Relaxed structures: Pnma YCrO3(100) on R-3m B6P(10-11)

2 cells of YCrO3(100) on 3 of B6P(10-11), with [001] along [1-10-1]; the film is strained by +0.4% and −2.5% in the plane and +1.1% along its normal. The learned potential PET-MAD placed the film on the substrate, for up to three pairs of terminations. DFT then relaxed up to 6 Å on each side of the interface, with the rest of the substrate held and the rest of the film rigid, and the same atoms of each slab alone.

The strained slab of Pnma YCrO3(100) alone (28 Cr, 84 O and 28 Y atoms), relaxed in r2SCAN+rVV10:
140
Lattice="5.2341 0 0 0.2464 14.7149 0 0 0 32" pbc="T T F"
O 4.71 0.293 6.744
O 4.772 3.667 6.747
O 4.833 7.651 6.744
O 4.895 11.024 6.747
O 1.766 1.963 7.343
O 1.89 9.32 7.343
Y 4.055 5.665 7.402
Y 4.178 13.022 7.402
Cr 1.105 0.227 7.698
Cr 1.166 3.718 7.703
Cr 1.228 7.585 7.698
Cr 1.289 11.076 7.703
O 0.968 5.654 7.754
O 1.091 13.011 7.754
Y 3.894 1.988 7.905
Y 4.017 9.345 7.905
O 2.896 4.186 8.758
O 2.941 7.113 8.771
O 3.02 11.544 8.758
O 3.064 14.47 8.771
O 0.281 0.493 9.376
O 0.339 3.442 9.374
O 0.404 7.85 9.376
O 0.462 10.799 9.374
Y 1.492 5.655 10.023
Y 1.615 13.013 10.023
O 3.347 1.978 10.181
O 3.47 9.336 10.181
Cr 3.872 0.145 10.415
Cr 3.933 3.797 10.414
Cr 3.995 7.503 10.415
Cr 4.056 11.154 10.414
O 4.535 5.643 10.57
O 4.658 13.001 10.57
Y 1.224 1.962 10.836
Y 1.347 9.319 10.836
O 2.35 4.203 11.541
O 2.401 7.102 11.534
O 2.474 11.56 11.541
O 2.524 14.46 11.534
O 4.9 0.531 12.102
O 4.948 3.414 12.105
O 5.024 7.888 12.102
O 5.072 10.771 12.105
Y 3.89 5.643 12.808
Y 4.013 13.001 12.808
O 1.871 1.967 13.001
O 1.994 9.324 13.001
Cr 1.273 0.131 13.206
Cr 1.335 3.809 13.206
Cr 1.397 7.488 13.206
Cr 1.459 11.167 13.206
O 0.799 5.652 13.411
O 0.922 13.009 13.411
Y 4.014 1.976 13.604
Y 4.137 9.333 13.604
O 2.956 4.204 14.307
O 3.004 7.089 14.309
O 3.08 11.562 14.307
O 3.127 14.446 14.309
O 0.276 0.525 14.9
O 0.327 3.411 14.897
O 0.4 7.882 14.9
O 0.45 10.768 14.897
Y 1.458 5.654 15.602
Y 1.581 13.011 15.602
O 3.354 1.973 15.796
O 3.477 9.331 15.796
Cr 3.89 0.131 16.001
Cr 3.952 3.809 16
Cr 4.013 7.488 16.001
Cr 4.075 11.167 16
O 4.55 5.646 16.205
O 4.673 13.003 16.205
Y 1.211 1.964 16.398
Y 1.334 9.322 16.398
O 2.345 4.21 17.107
O 2.393 7.093 17.099
O 2.468 11.568 17.107
O 2.516 14.451 17.099
O 4.9 0.531 17.691
O 4.948 3.414 17.694
O 5.024 7.888 17.691
O 5.072 10.771 17.694
Y 3.89 5.643 18.396
Y 4.013 13.001 18.396
O 1.871 1.967 18.589
O 1.994 9.324 18.589
Cr 1.273 0.131 18.795
Cr 1.335 3.809 18.794
Cr 1.397 7.488 18.795
Cr 1.459 11.167 18.794
O 0.799 5.652 18.999
O 0.922 13.009 18.999
Y 4.014 1.976 19.193
Y 4.137 9.333 19.193
O 2.956 4.204 19.896
O 3.004 7.089 19.898
O 3.08 11.562 19.896
O 3.127 14.446 19.898
O 0.265 0.529 20.483
O 0.315 3.404 20.477
O 0.389 7.887 20.483
O 0.438 10.761 20.477
Y 1.464 5.658 21.171
Y 1.587 13.016 21.171
O 3.384 1.972 21.46
O 3.507 9.329 21.46
Cr 3.913 0.113 21.612
Cr 3.977 3.826 21.612
Cr 4.036 7.47 21.612
Cr 4.1 11.184 21.612
O 4.56 5.646 21.831
O 4.683 13.003 21.831
Y 1.171 1.967 22.026
Y 1.294 9.324 22.026
O 2.335 4.184 22.617
O 2.389 7.125 22.614
O 2.458 11.542 22.617
O 2.512 14.483 22.614
O 4.965 0.508 23.308
O 5.003 3.432 23.305
O 5.088 7.866 23.308
O 5.126 10.789 23.305
Y 3.969 5.63 24.129
Y 4.092 12.987 24.129
Cr 1.409 0.004 24.315
Cr 1.482 3.931 24.315
Cr 1.532 7.361 24.315
Cr 1.605 11.288 24.315
O 1.607 1.975 24.377
O 1.73 9.332 24.377
Y 3.829 1.955 24.7
O 0.824 5.651 24.724
Y 3.952 9.312 24.7
O 0.947 13.008 24.724
O 3.101 3.957 25.286
O 3.147 7.319 25.285
O 3.224 11.315 25.286
O 3.27 14.677 25.285
